Relaxed structures from a DFT study of Co on Al's site in YAl3N4 (Cm)

They can include metastable forms and reference structures, such as a clean host or a free molecule. Learned potentials proposed many of the starting structures, and made any amorphous part.

A periodic cell (Al26CoN36Y9, charge +4), relaxed in r2SCAN:
72
Lattice="0 -9.8123 0 9.1326 0 5.0285 -8.6343 -4.9061 5.0669" pbc="T T T"
Y 0.172 -9.811 0.172
N 0.118 -8.086 1.392
N 0.115 -4.909 1.415
N 0.117 -1.727 1.39
Al 1.818 -4.904 2.143
Al 1.74 -7.948 2.192
Al 1.741 -1.856 2.188
Al -1.358 -8.149 2.514
Al -1.368 -4.907 2.533
Al -1.357 -1.668 2.516
Co 4.957 -9.813 2.733
N 4.981 -8.139 3.304
N 4.986 -1.674 3.303
N -1.125 -9.814 3.409
N 4.713 -4.906 3.449
N -1.32 -6.544 3.594
N -1.323 -3.273 3.597
N -4.592 -9.811 3.938
N 1.356 -8.137 4.019
N -4.598 -6.534 3.951
N 1.251 -4.905 4.003
N -4.599 -3.274 3.95
N 1.355 -1.671 4.018
Al -5.542 -4.907 4.141
Al -5.482 -11.432 4.444
Al -5.482 -8.19 4.445
Al 0.463 -9.812 4.486
Al 6.514 -8.166 4.534
Al 0.371 -6.536 4.526
Al 6.328 -4.905 4.492
Al 0.37 -3.276 4.525
Al 6.514 -1.644 4.535
Y 3.395 -1.638 4.95
Y -2.638 -9.811 4.968
Y 3.396 -8.181 4.953
Y -8.6 -11.399 5.052
Y -8.605 -8.23 5.053
Y 3.196 -4.909 5.073
Y -2.771 -6.387 5.276
Y -2.777 -3.428 5.279
N -2.575 -11.467 6.341
N 3.368 -9.817 6.304
N -2.575 -8.159 6.341
N -5.993 -4.916 6.307
N 3.413 -6.601 6.365
N -4.683 -4.909 6.414
N 3.412 -3.219 6.363
N 0.1 -9.812 6.498
N 6.061 -8.187 6.47
N 0.104 -6.565 6.521
N 6.045 -4.907 6.502
N 0.105 -3.245 6.521
N 6.061 -1.627 6.472
N -5.806 -11.432 6.558
N -5.807 -8.19 6.559
Al -0.853 -11.421 7.128
Al 5.077 -9.813 7.104
Al -0.853 -8.203 7.128
Al 5.133 -6.557 7.117
Al 5.133 -3.256 7.117
Al 1.922 -12.951 7.425
Al 1.896 -9.813 7.442
Al 1.923 -6.676 7.427
Al -0.139 -4.905 7.433
Al -4.047 -11.352 7.452
Al -4.048 -8.274 7.452
N 1.819 -4.907 8.284
N 2.037 -11.415 8.472
N 2.036 -8.211 8.475
N -1.402 -11.426 8.994
N -1.402 -8.195 8.991
N -1.262 -4.905 9.007

A periodic cell (Al26CoN36Y9, charge +4, atomic moments summing to 1.9 μB), relaxed in r2SCAN:
72
Lattice="0 -9.8123 0 9.1326 0 5.0285 -8.6343 -4.9061 5.0669" pbc="T T T"
Y 0.116 -9.814 0.157
N 0.108 -8.091 1.381
N 0.134 -4.91 1.417
N 0.107 -1.727 1.381
Al 1.84 -4.906 2.136
Al 1.687 -7.862 2.212
Al 1.686 -1.951 2.212
Al -1.366 -8.152 2.511
Al -1.36 -4.91 2.522
Al -1.366 -1.668 2.512
N -1.133 -9.816 3.408
N 4.954 -8.112 3.369
N 4.737 -4.908 3.446
N 4.957 -1.704 3.366
N -1.307 -6.545 3.582
N -1.309 -3.276 3.582
N -4.59 -9.809 3.942
N 1.337 -8.134 4.018
N -4.58 -6.52 3.968
Al -5.532 -4.903 3.972
N 1.269 -4.904 4.002
N -4.58 -3.283 3.966
N 1.336 -1.675 4.017
Al -5.475 -11.434 4.444
Al -5.475 -8.185 4.443
Al 0.451 -9.811 4.48
Al 6.489 -8.137 4.505
Al 0.374 -6.527 4.53
Al 6.355 -4.905 4.476
Al 0.372 -3.283 4.53
Al 6.49 -1.674 4.505
Y -2.642 -9.813 4.979
Y -8.596 -8.239 5.044
Y 3.365 -8.167 4.972
Y 3.365 -1.647 4.969
Y 3.223 -4.908 5.07
Y -2.732 -6.398 5.267
Y -2.735 -3.418 5.269
N -2.56 -11.473 6.336
N 3.39 -9.814 6.309
N -2.56 -8.156 6.336
N -6.025 -4.906 6.299
N 3.42 -6.575 6.393
N 3.421 -3.24 6.39
N 0.119 -9.81 6.486
N 6.076 -8.184 6.475
N 0.105 -6.566 6.51
N 6.058 -4.906 6.5
N 0.105 -3.243 6.508
N 6.076 -1.628 6.476
N -5.797 -11.429 6.564
N -5.798 -8.194 6.564
N -4.846 -4.911 6.606
Al -0.844 -11.41 7.126
Al 5.09 -9.812 7.098
Al -0.844 -8.212 7.126
Al 5.153 -6.562 7.11
Al 5.153 -3.249 7.109
Al 1.907 -12.942 7.413
Al 1.917 -9.814 7.443
Al 1.906 -6.685 7.415
Al -0.152 -4.904 7.416
Al -4.022 -11.38 7.483
Al -4.022 -8.25 7.481
Co -3.643 -4.906 7.771
N 1.79 -4.907 8.287
N 2.046 -11.418 8.472
N 2.046 -8.21 8.472
N -1.371 -11.411 8.982
N -1.371 -8.21 8.982
N -1.302 -4.905 8.963
Y 0.536 -11.393 10.072

A periodic cell (Al26CoN36Y9, charge -2, atomic moments summing to 2 μB), relaxed in r2SCAN:
72
Lattice="0 -9.8123 0 9.1326 0 5.0285 -8.6343 -4.9061 5.0669" pbc="T T T"
N 0.092 -8.129 1.352
N 0.136 -4.91 1.381
N 0.093 -1.692 1.354
Al 1.835 -8.205 2.05
Al 1.853 -4.909 2.095
Al 1.837 -1.611 2.051
Al -1.358 -8.158 2.472
Al -1.356 -4.91 2.482
Al -1.358 -1.659 2.474
Co 4.531 -9.818 2.701
N -1.202 -9.814 3.425
N 4.746 -4.911 3.409
N 4.79 -7.992 3.499
N -1.249 -6.535 3.485
N -1.25 -3.285 3.485
N 4.789 -1.832 3.503
N 1.261 -8.171 3.929
N 1.259 -1.644 3.929
N -4.638 -9.812 3.967
N -4.65 -6.533 3.951
N 1.295 -4.908 3.968
N -4.651 -3.279 3.952
Al 0.404 -9.814 4.448
Al -5.576 -4.907 4.44
Al 6.352 -4.908 4.439
Al -5.517 -11.455 4.47
Al -5.517 -8.171 4.47
Al 6.37 -8.162 4.468
Al 0.389 -6.545 4.478
Al 0.388 -3.271 4.478
Al 6.369 -1.654 4.469
Y -2.697 -9.818 5.019
Y 3.232 -8.217 4.957
Y 3.254 -4.906 5.022
Y 3.229 -1.596 4.957
Y -2.751 -13.125 5.134
Y -8.599 -11.434 5.068
Y -8.598 -8.199 5.068
Y -2.749 -6.507 5.133
Y -8.526 -4.91 5.12
N 3.364 -6.562 6.346
N -6.119 -4.907 6.303
N 3.364 -3.251 6.348
N -2.533 -11.422 6.38
N 3.372 -9.813 6.388
N -2.534 -8.211 6.38
N -5.818 -11.446 6.51
N 0.132 -9.813 6.499
N -5.816 -8.183 6.511
N 6.034 -8.175 6.524
N 0.128 -6.565 6.506
N -2.48 -4.911 6.453
N 6.02 -4.907 6.489
N 0.129 -3.251 6.506
N 6.034 -1.638 6.525
Al -0.837 -11.442 7.128
Al 5.061 -9.813 7.116
Al -0.839 -8.186 7.129
Al 5.05 -6.555 7.117
Al 5.05 -3.258 7.118
Al -0.813 -4.909 7.178
Al -4.016 -11.42 7.501
Al 1.9 -9.813 7.476
Al -4.017 -8.213 7.502
Al 1.886 -6.556 7.451
Al 1.886 -3.258 7.453
N 1.97 -4.907 8.391
N 2.012 -11.447 8.47
N 2.012 -8.177 8.469
N -1.361 -11.423 9.004
N -1.361 -8.205 9.005
N -1.358 -4.908 9.067

A periodic cell (Al26CoN36Y9, charge -4), relaxed in r2SCAN:
72
Lattice="0 -9.8123 0 9.1326 0 5.0285 -8.6343 -4.9061 5.0669" pbc="T T T"
N 0.069 -8.088 1.371
N 0.08 -4.938 1.407
N 0.144 -1.677 1.419
Al 1.823 -8.157 2.042
Al 1.821 -4.928 2.08
Al 1.968 -1.578 2.099
Al -1.377 -8.146 2.49
Al -1.4 -4.922 2.513
Al -1.318 -1.672 2.533
N -1.209 -9.798 3.448
N 4.757 -4.776 3.357
N -1.283 -6.536 3.522
N -1.302 -3.313 3.545
N 4.798 -7.851 3.579
N 4.965 -1.734 3.593
N -4.627 -9.837 3.925
N 1.25 -8.166 3.925
N -4.675 -6.57 3.872
N -4.648 -3.271 3.903
N 1.167 -11.481 3.996
N 1.287 -4.913 3.973
Al -5.508 -11.466 4.447
Al -5.519 -8.205 4.422
Al 6.377 -8.143 4.446
Al -5.538 -4.911 4.406
Al 6.369 -4.843 4.41
Al 0.393 -9.821 4.467
Al 0.363 -6.546 4.5
Al 0.35 -3.285 4.519
Al 6.488 -1.596 4.527
Y 3.241 -1.623 4.841
Y 3.242 -8.25 4.918
Y -2.709 -9.797 5.03
Y 3.284 -4.936 4.981
Y -8.478 -8.193 5.127
Y -2.822 -13.171 5.237
Y -2.839 -6.487 5.194
Y -8.407 -4.898 5.171
N -6.169 -4.801 6.201
N 3.401 -9.877 6.332
N 3.357 -6.601 6.3
N 3.381 -3.26 6.294
N -2.526 -11.406 6.386
N -5.918 -8.292 6.383
N -2.483 -8.202 6.395
N -5.819 -11.437 6.511
N 0.142 -9.809 6.499
N 6.044 -8.186 6.526
N 0.164 -6.569 6.515
N -2.418 -4.932 6.529
N 6.007 -4.912 6.471
N 0.137 -3.252 6.532
N 6.099 -1.644 6.56
Al -0.824 -11.431 7.123
Al 5.087 -9.843 7.089
Al 5.043 -6.583 7.081
Al 5.067 -3.249 7.094
Al -0.801 -8.167 7.157
Al -0.774 -4.909 7.234
Co -4.482 -5.473 7.273
Al 1.921 -9.842 7.43
Al 1.907 -6.576 7.428
Al 1.914 -3.271 7.422
Al -3.995 -11.349 7.533
Al -4.03 -8.007 7.458
N 1.991 -4.926 8.346
N 2.022 -8.214 8.414
N 2.027 -11.462 8.45
N -1.35 -11.373 8.987
N -1.256 -8.177 9.047
N -1.252 -14.659 9.126
Y 0.531 -11.42 10.072

A periodic cell (Al26CoN36Y9, charge -4, atomic moments summing to 3.1 μB), relaxed in r2SCAN:
72
Lattice="0 -9.8123 0 9.1326 0 5.0285 -8.6343 -4.9061 5.0669" pbc="T T T"
N 0.109 -8.124 1.337
N 0.108 -1.698 1.335
N -0.021 -4.91 1.542
Al 1.845 -8.211 2.051
Al 1.787 -4.908 2.059
Al 1.842 -1.607 2.051
Al -1.337 -8.168 2.471
Al -1.338 -1.655 2.47
Al -1.519 -4.911 2.632
Co 4.658 -9.816 2.772
N -1.175 -9.818 3.403
N 4.78 -4.911 3.355
N 4.829 -7.968 3.53
N -1.229 -6.634 3.535
N -1.229 -3.19 3.534
N 4.829 -1.856 3.532
N -4.723 -13.035 3.936
N 1.289 -8.182 3.928
N -4.724 -6.586 3.937
N 1.285 -1.631 3.928
N -4.608 -9.81 3.961
N 1.3 -4.907 3.992
Al 0.419 -9.812 4.439
Al -5.566 -4.906 4.423
Al 6.366 -4.909 4.417
Al -5.584 -11.388 4.468
Al -5.583 -8.236 4.469
Al 6.402 -8.142 4.496
Al 0.393 -6.553 4.489
Al 0.393 -3.262 4.488
Al 6.402 -1.673 4.494
Y -2.655 -9.814 5.021
Y 3.254 -8.23 4.961
Y 3.297 -4.905 4.975
Y 3.252 -1.582 4.958
Y -8.548 -11.349 5.106
Y -8.55 -8.282 5.104
Y -2.804 -6.453 5.075
Y -8.504 -4.91 5.102
Y -2.806 -3.361 5.076
N 3.353 -6.557 6.318
N -6.124 -4.909 6.288
N 3.356 -3.257 6.316
N -2.528 -11.444 6.372
N 3.379 -9.814 6.413
N -2.53 -8.183 6.369
N 5.954 -4.906 6.423
N -5.829 -11.47 6.55
N 0.116 -9.814 6.459
N 6.046 -8.169 6.533
N 0.136 -6.558 6.503
N -2.467 -4.909 6.47
N 0.137 -3.257 6.502
N 6.045 -1.644 6.532
N -5.828 -8.158 6.551
Al -0.834 -11.454 7.126
Al 5.078 -9.812 7.123
Al -0.835 -8.173 7.125
Al 5.027 -6.538 7.117
Al 5.027 -3.272 7.116
Al -0.803 -4.907 7.164
Al 1.883 -6.55 7.433
Al 1.885 -3.271 7.43
Al -4.008 -11.434 7.488
Al 1.87 -9.817 7.471
Al -4.008 -8.2 7.487
N 1.971 -11.476 8.402
N 1.971 -8.16 8.404
N 1.977 -4.91 8.372
N -1.319 -11.42 9.007
N -1.322 -8.208 9.006
N -1.353 -4.907 9.073

A periodic cell (Al26CoN36Y9, charge -3, atomic moments summing to 1.3 μB), relaxed in r2SCAN:
72
Lattice="0 -9.8123 0 9.1326 0 5.0285 -8.6343 -4.9061 5.0669" pbc="T T T"
N 0.106 -8.12 1.371
N 0.132 -4.909 1.392
N 0.127 -1.682 1.384
Al 1.868 -8.227 2.068
Al 1.857 -4.905 2.099
Al 1.899 -1.555 2.088
Al -1.353 -8.155 2.48
Al -1.37 -4.91 2.492
Al -1.339 -1.661 2.489
Co 4.224 -9.884 2.588
N -1.2 -9.81 3.435
N 4.756 -4.912 3.416
N 4.823 -8.027 3.461
N -1.28 -6.529 3.5
N -1.281 -3.293 3.503
N 4.847 -1.818 3.489
N 1.223 -8.146 3.944
N -4.648 -6.542 3.922
N -4.645 -3.273 3.924
N -4.64 -9.816 3.956
N 1.287 -4.909 3.973
N 1.207 -1.669 3.96
Al 6.386 -8.186 4.434
Al -5.572 -4.904 4.363
Al 6.365 -4.909 4.443
Al -5.514 -11.461 4.466
Al 0.411 -9.813 4.455
Al -5.512 -8.172 4.462
Al 0.364 -6.538 4.491
Al 0.361 -3.283 4.494
Al 6.401 -1.643 4.457
Y 3.235 -8.253 4.887
Y 3.225 -1.587 4.885
Y -2.702 -9.818 5.011
Y 3.254 -4.907 5.025
Y -8.593 -11.433 5.075
Y -8.571 -8.184 5.089
Y -8.46 -4.907 5.136
Y -2.779 -13.145 5.18
Y -2.779 -6.502 5.175
N -6.154 -4.883 6.179
N 3.372 -6.588 6.318
N 3.374 -3.24 6.328
N -2.518 -11.41 6.378
N 3.38 -9.826 6.364
N -2.514 -8.23 6.386
N -5.811 -11.443 6.514
N 0.145 -9.816 6.507
N -5.806 -8.183 6.509
N 6.046 -8.185 6.521
N 0.134 -6.575 6.512
N -2.45 -4.922 6.468
N 6.022 -4.913 6.479
N 0.129 -3.252 6.513
N 6.057 -1.637 6.528
Al -0.826 -11.44 7.128
Al 5.067 -9.82 7.101
Al -0.822 -8.195 7.136
Al 5.054 -6.573 7.097
Al 5.06 -3.248 7.099
Al -0.801 -4.916 7.196
Al 1.896 -6.572 7.425
Al 1.892 -3.253 7.428
Al -3.995 -11.431 7.511
Al 1.916 -9.819 7.464
Al -3.995 -8.203 7.513
N 1.966 -4.913 8.336
N 2.016 -11.453 8.468
N 2.02 -8.184 8.465
N -1.349 -11.426 9.003
N -1.33 -8.213 9.016
N -1.305 -4.912 9.084

A periodic cell (Al26CoN36Y9, charge -1, atomic moments summing to 2.8 μB), relaxed in r2SCAN:
72
Lattice="0 -9.8123 0 9.1326 0 5.0285 -8.6343 -4.9061 5.0669" pbc="T T T"
Y 0.077 -0.004 0.049
N 0.104 -8.134 1.348
N 0.103 -1.686 1.349
N 0.14 -4.91 1.364
Al 1.828 -8.18 2.057
Al 1.852 -4.908 2.089
Al 1.828 -1.636 2.057
Al -1.355 -8.165 2.463
Al -1.342 -4.909 2.474
Al -1.356 -1.653 2.464
N -1.198 -9.814 3.427
N 4.725 -4.909 3.425
N 4.749 -8.077 3.473
N -1.233 -6.54 3.473
N -1.233 -3.279 3.473
N 4.748 -1.741 3.475
N 1.289 -8.175 3.938
N 1.287 -1.639 3.938
N -4.635 -9.813 3.962
N -4.643 -6.536 3.965
N 1.292 -4.907 3.962
N -4.644 -3.278 3.966
Al 6.337 -4.908 4.449
Al -5.516 -11.45 4.475
Al 0.409 -9.814 4.453
Al -5.516 -8.177 4.475
Al 6.354 -8.176 4.456
Al 0.397 -6.546 4.475
Al -5.56 -4.908 4.462
Al 0.396 -3.27 4.475
Al 6.354 -1.641 4.456
Y -2.697 -9.814 5.027
Y 3.232 -8.184 5.012
Y 3.232 -4.909 5.036
Y 3.229 -1.633 5.013
Y -2.727 -13.106 5.103
Y -8.618 -11.435 5.057
Y -8.617 -8.197 5.056
Y -2.726 -6.523 5.104
N -2.548 -11.429 6.388
N 3.372 -9.815 6.371
N -2.548 -8.2 6.389
N 3.366 -6.553 6.371
N -6.03 -4.908 6.388
N -2.473 -4.908 6.427
N 3.365 -3.264 6.372
N -5.816 -11.447 6.517
N 0.123 -9.813 6.499
N -5.815 -8.182 6.518
N 6.028 -8.175 6.515
N 0.13 -6.56 6.508
N 6.027 -4.907 6.499
N 0.13 -3.255 6.508
N 6.027 -1.641 6.516
Al -0.845 -11.443 7.131
Al 5.065 -9.814 7.118
Al -0.846 -8.184 7.132
Al 5.062 -6.547 7.13
Al 5.062 -3.268 7.13
Al -0.801 -4.908 7.173
Al -4.028 -11.432 7.51
Al 1.894 -9.814 7.477
Al -4.029 -8.197 7.511
Al 1.883 -6.554 7.475
Co -4.069 -4.908 7.539
Al 1.883 -3.262 7.477
N 1.976 -4.908 8.428
N 2.013 -11.445 8.473
N 2.013 -8.183 8.472
N -1.394 -11.434 9.002
N -1.395 -8.193 9.004
N -1.367 -4.908 9.05

A periodic cell (Al26CoN36Y9, charge +1, atomic moments summing to 4.5 μB), relaxed in r2SCAN:
72
Lattice="0 -9.8123 0 9.1326 0 5.0285 -8.6343 -4.9061 5.0669" pbc="T T T"
N 0.143 -8.161 1.349
N 0.143 -1.657 1.349
N 0.139 -4.909 1.351
Al 1.839 -8.153 2.092
Al 1.839 -4.908 2.092
Al 1.839 -1.661 2.091
Al -1.339 -8.176 2.455
Al -1.342 -4.908 2.458
Al -1.339 -1.641 2.454
N -1.199 -9.815 3.428
N 4.743 -8.165 3.401
N 4.706 -4.909 3.431
N 4.745 -1.652 3.401
N -1.23 -6.547 3.457
N -1.231 -3.27 3.458
N -4.62 -9.813 3.965
N 1.304 -8.174 3.96
N -4.624 -6.543 3.967
N 1.277 -4.907 3.958
N -4.626 -3.272 3.967
N 1.302 -1.641 3.96
Al -5.523 -4.908 4.44
Al -5.518 -11.445 4.472
Al 0.413 -9.814 4.463
Al -5.516 -8.182 4.473
Al 6.368 -8.179 4.473
Al 0.4 -6.546 4.469
Al 6.323 -4.909 4.46
Al 0.399 -3.27 4.47
Al 6.367 -1.637 4.473
Y -2.685 -9.812 5.036
Y 3.241 -8.178 5.034
Y 3.201 -4.91 5.049
Y 3.238 -1.64 5.032
Y -2.712 -6.525 5.074
Y -8.586 -4.909 5.092
Y -2.716 -3.294 5.073
N -2.57 -11.46 6.388
N 3.353 -9.816 6.374
N -2.57 -8.171 6.389
N 3.365 -6.555 6.381
N 3.363 -3.264 6.38
N -5.816 -11.444 6.526
N 0.097 -9.814 6.505
N -5.817 -8.183 6.526
N 6.024 -8.182 6.483
N 0.105 -6.548 6.509
N -5.868 -4.907 6.485
N -2.543 -4.909 6.506
N 6.026 -4.908 6.494
N 0.105 -3.269 6.509
N 6.025 -1.634 6.484
Al -0.856 -11.447 7.134
Al 5.062 -9.815 7.124
Al -0.857 -8.182 7.135
Al 5.071 -6.543 7.123
Al 5.069 -3.273 7.123
Al -0.766 -4.908 7.176
Al -4.062 -11.414 7.479
Al 1.873 -9.815 7.486
Al -4.062 -8.214 7.479
Al 1.883 -6.557 7.487
Co -4.07 -4.907 7.513
Al 1.883 -3.26 7.488
N 2.004 -11.446 8.477
N 2.005 -8.184 8.477
N 1.992 -4.909 8.456
N -1.424 -11.449 9
N -1.424 -8.18 9.001
N -1.386 -4.907 9.021
Y 0.507 -11.44 10.089
Y 0.508 -8.189 10.088

A periodic cell (Al26CoN36Y9, charge +3, atomic moments summing to 1.1 μB), relaxed in r2SCAN:
72
Lattice="0 -9.8123 0 9.1326 0 5.0285 -8.6343 -4.9061 5.0669" pbc="T T T"
Y 0.145 -9.812 0.172
N 0.113 -8.088 1.393
N 0.126 -4.91 1.422
N 0.112 -1.728 1.392
Al 1.837 -4.907 2.138
Al 1.755 -7.983 2.166
Al 1.756 -1.829 2.165
Al -1.361 -8.143 2.515
Al -1.364 -4.907 2.532
Al -1.361 -1.673 2.514
Co 4.891 -9.812 2.734
N -1.138 -9.814 3.409
N 4.934 -8.121 3.367
N 4.738 -4.907 3.438
N 4.938 -1.693 3.362
N -1.32 -6.535 3.598
N -1.321 -3.279 3.599
N -4.595 -9.811 3.937
N 1.333 -8.143 3.999
N -4.598 -6.533 3.952
N 1.266 -4.905 4.001
N -4.598 -3.273 3.951
N 1.334 -1.665 3.998
Al -5.547 -4.905 4.172
Al -5.48 -11.434 4.449
Al -5.478 -8.188 4.448
Al 0.449 -9.811 4.477
Al 6.488 -8.152 4.504
Al 0.374 -6.534 4.517
Al 6.352 -4.905 4.479
Al 0.375 -3.277 4.516
Al 6.489 -1.66 4.503
Y -2.647 -9.813 4.974
Y 3.351 -8.175 4.962
Y 3.352 -1.639 4.96
Y -8.595 -11.402 5.057
Y -8.593 -8.229 5.058
Y 3.223 -4.907 5.059
Y -2.775 -6.379 5.287
Y -2.778 -3.44 5.285
N -2.558 -11.476 6.33
N 3.38 -9.815 6.314
N -2.558 -8.155 6.33
N -6.045 -4.909 6.304
N 3.418 -6.582 6.37
N -4.708 -4.909 6.39
N 3.418 -3.235 6.368
N 0.115 -9.812 6.492
N 6.07 -8.181 6.476
N 0.117 -6.563 6.518
N 6.056 -4.906 6.499
N 0.119 -3.247 6.516
N 6.069 -1.631 6.477
N -5.793 -11.439 6.556
N -5.794 -8.185 6.555
Al -0.844 -11.421 7.126
Al 5.084 -9.812 7.096
Al -0.843 -8.205 7.127
Al 5.136 -6.555 7.115
Al 5.135 -3.256 7.115
Al 1.931 -12.962 7.431
Al 1.91 -9.812 7.447
Al 1.931 -6.663 7.432
Al -0.147 -4.905 7.43
Al -4.016 -11.382 7.473
Al -4.017 -8.247 7.472
N 1.817 -4.906 8.298
N 2.041 -11.42 8.474
N 2.042 -8.205 8.474
N -1.375 -11.417 8.988
N -1.373 -8.205 8.988
N -1.27 -4.906 8.995

A periodic cell (Al26CoN36Y9, charge +3, atomic moments summing to 2.6 μB), relaxed in r2SCAN:
72
Lattice="0 -9.8123 0 9.1326 0 5.0285 -8.6343 -4.9061 5.0669" pbc="T T T"
Y -0.027 -9.814 0.135
N 0.118 -8.118 1.373
N 0.125 -4.91 1.429
N 0.117 -1.7 1.373
Al 1.785 -8.038 2.123
Al 1.84 -4.907 2.136
Al 1.783 -1.775 2.123
Al -1.35 -8.138 2.514
Al -1.371 -4.907 2.525
Al -1.351 -1.678 2.515
N -1.145 -9.813 3.401
N 4.929 -8.073 3.392
N 4.747 -4.908 3.427
N 4.933 -1.743 3.392
N -1.316 -6.536 3.588
N -1.317 -3.281 3.59
N -4.591 -9.809 3.927
N 1.329 -8.149 3.968
N -4.609 -6.512 3.977
N 1.28 -4.905 4
N -4.61 -3.292 3.975
N 1.328 -1.661 3.968
Al -5.59 -4.904 4.24
Al -5.477 -11.432 4.452
Al 0.449 -9.812 4.46
Al -5.476 -8.188 4.452
Al 6.444 -8.075 4.518
Al 0.384 -6.538 4.492
Al 6.364 -4.905 4.474
Al 0.384 -3.274 4.494
Al 6.445 -1.738 4.519
Y 3.333 -1.646 4.949
Y -2.648 -9.815 4.971
Y 3.333 -8.168 4.951
Y -8.564 -11.406 5.067
Y -8.563 -8.224 5.067
Y 3.241 -4.906 5.053
Y -2.765 -6.395 5.278
Y -2.771 -3.422 5.277
N -2.555 -11.472 6.335
N 3.392 -9.814 6.296
N -2.554 -8.16 6.335
N 3.405 -6.575 6.378
N -6.005 -4.905 6.37
N 3.405 -3.239 6.376
N -5.803 -11.434 6.534
N 0.122 -9.812 6.479
N -5.804 -8.19 6.534
N 6.076 -8.168 6.482
N 0.113 -6.564 6.503
N 6.048 -4.906 6.5
N 0.115 -3.246 6.503
N 6.076 -1.643 6.485
N -4.658 -4.916 6.595
Al -0.836 -11.413 7.125
Al 5.088 -9.811 7.086
Al -0.835 -8.212 7.126
Al 5.12 -6.542 7.131
Al 5.119 -3.267 7.13
Al 1.923 -12.968 7.442
Al 1.923 -9.812 7.435
Al 1.923 -6.656 7.443
Al -0.186 -4.905 7.378
Al -4.033 -11.381 7.466
Al -4.033 -8.247 7.466
Co -3.449 -4.907 7.853
N 1.771 -4.906 8.343
N 2.049 -11.414 8.465
N 2.049 -8.209 8.464
N -1.442 -4.906 8.893
N -1.341 -11.401 8.993
N -1.338 -8.222 8.994

A periodic cell (Al26CoN36Y9, atomic moments summing to 3.6 μB), relaxed in r2SCAN:
72
Lattice="0 -9.8123 0 9.1326 0 5.0285 -8.6343 -4.9061 5.0669" pbc="T T T"
N 0.147 -8.192 1.324
N 0.154 -4.908 1.347
N 0.147 -1.624 1.323
Al 1.851 -8.186 2.072
Al 1.859 -4.907 2.084
Al 1.851 -1.628 2.071
Al -1.327 -8.181 2.448
Al -1.326 -1.633 2.448
Al -1.33 -4.907 2.451
N -1.209 -9.814 3.438
N 4.692 -8.166 3.439
N -1.206 -6.545 3.437
N 4.712 -4.907 3.423
N -1.206 -3.271 3.437
N 4.692 -1.648 3.439
N 1.291 -8.184 3.933
N 1.29 -1.629 3.931
N -4.627 -9.813 3.968
N 7.142 -9.813 3.983
N -4.611 -6.54 3.982
N 1.302 -4.907 3.952
N -4.612 -3.274 3.982
Al -5.51 -11.45 4.483
Al 0.406 -9.813 4.457
Al -5.51 -8.175 4.483
Al 6.301 -8.16 4.47
Al 0.416 -6.549 4.454
Al -5.517 -4.908 4.486
Al 6.326 -4.907 4.451
Al 0.416 -3.266 4.453
Al 6.301 -1.655 4.469
Y 3.228 -4.91 5.048
Y -8.622 -11.449 5.064
Y -2.701 -9.812 5.053
Y -8.622 -8.18 5.064
Y 3.2 -8.174 5.051
Y -2.681 -6.525 5.072
Y -2.682 -3.286 5.072
Y 3.198 -1.644 5.051
N -2.564 -11.452 6.399
N 3.364 -9.815 6.383
N -2.565 -8.173 6.399
N 3.377 -6.541 6.394
N 3.378 -3.277 6.394
N -5.818 -11.45 6.519
N 0.113 -9.812 6.511
N -5.817 -8.176 6.519
N 6.031 -8.174 6.509
N 0.154 -6.608 6.472
N -5.807 -4.907 6.526
N -2.592 -4.906 6.464
N 6.041 -4.907 6.497
N 0.155 -3.206 6.471
N 6.032 -1.64 6.509
Al -0.852 -11.44 7.137
Al 5.067 -9.814 7.125
Al -0.853 -8.185 7.138
Al 5.079 -6.539 7.136
Co -0.853 -4.907 7.141
Al 5.079 -3.274 7.137
Al -4.055 -11.446 7.505
Al 1.888 -9.814 7.498
Al -4.055 -8.18 7.506
Al 1.886 -6.546 7.489
Al 1.886 -3.268 7.49
Al -4.091 -4.907 7.55
N 2.012 -11.45 8.484
N 2.012 -8.178 8.483
N 2.009 -4.908 8.478
N -1.422 -11.45 9.008
N -1.422 -8.176 9.009
Y 0.476 -4.908 10.056

A periodic cell (Al26CoN36Y9, charge +2), relaxed in r2SCAN:
72
Lattice="0 -9.8123 0 9.1326 0 5.0285 -8.6343 -4.9061 5.0669" pbc="T T T"
N 0.122 -8.255 1.246
N 0.12 -1.562 1.246
N 0.125 -4.907 1.371
Al 1.829 -8.189 2.025
Al 1.826 -1.625 2.025
Al 1.852 -4.906 2.067
Al -1.337 -8.189 2.428
Al -1.38 -4.908 2.44
Al -1.338 -1.625 2.429
Al 4.403 -9.813 2.672
N -1.237 -9.813 3.408
N 4.618 -8.118 3.433
N 4.729 -4.906 3.376
N 4.615 -1.694 3.434
N -1.288 -6.561 3.462
N -1.292 -3.258 3.463
N 6.791 -9.812 3.833
N -4.615 -9.811 3.936
N 1.253 -8.184 3.87
N 1.317 -4.905 3.928
N 1.249 -1.628 3.869
N -4.517 -6.523 4.045
N -4.52 -3.29 4.046
Al 0.377 -9.812 4.404
Al 0.399 -6.542 4.366
Al 6.339 -4.907 4.431
Al 0.395 -3.272 4.365
Al -5.47 -11.456 4.479
Al -5.471 -8.167 4.479
Al 6.192 -8.038 4.508
Al -5.488 -4.908 4.514
Al 6.191 -1.774 4.508
Y -2.701 -9.811 5.017
Y 3.261 -4.911 5.044
Y -8.596 -11.44 5.063
Y -8.597 -8.187 5.061
Y 3.11 -8.13 5.079
Y 3.104 -1.69 5.081
Y -2.602 -6.382 5.237
Y -2.606 -3.42 5.24
N 3.36 -9.816 6.338
N -2.558 -11.503 6.365
N -2.559 -8.116 6.364
N 0.213 -6.611 6.401
N 3.414 -6.518 6.428
N 3.415 -3.302 6.429
N 0.214 -3.201 6.401
N -5.842 -11.445 6.482
N 0.117 -9.811 6.496
N -5.842 -8.179 6.482
N 6.032 -8.175 6.468
N -5.736 -4.907 6.539
N 6.044 -4.908 6.469
N 6.033 -1.641 6.469
Co -0.508 -4.905 6.659
Al -0.836 -11.424 7.12
Al 5.061 -9.815 7.094
Al -0.837 -8.198 7.121
Al 5.118 -6.529 7.175
Al 5.119 -3.286 7.177
Al -4.102 -11.427 7.457
Al 1.918 -9.813 7.504
Al -4.102 -8.197 7.457
Al 1.95 -6.534 7.536
N -1.955 -4.909 7.506
Al 1.953 -3.281 7.539
N 2.04 -11.452 8.479
N 2.039 -8.175 8.476
N 2.014 -4.908 8.55
N -1.407 -11.462 8.982
N -1.408 -8.163 8.982
Y 0.275 -4.908 9.911
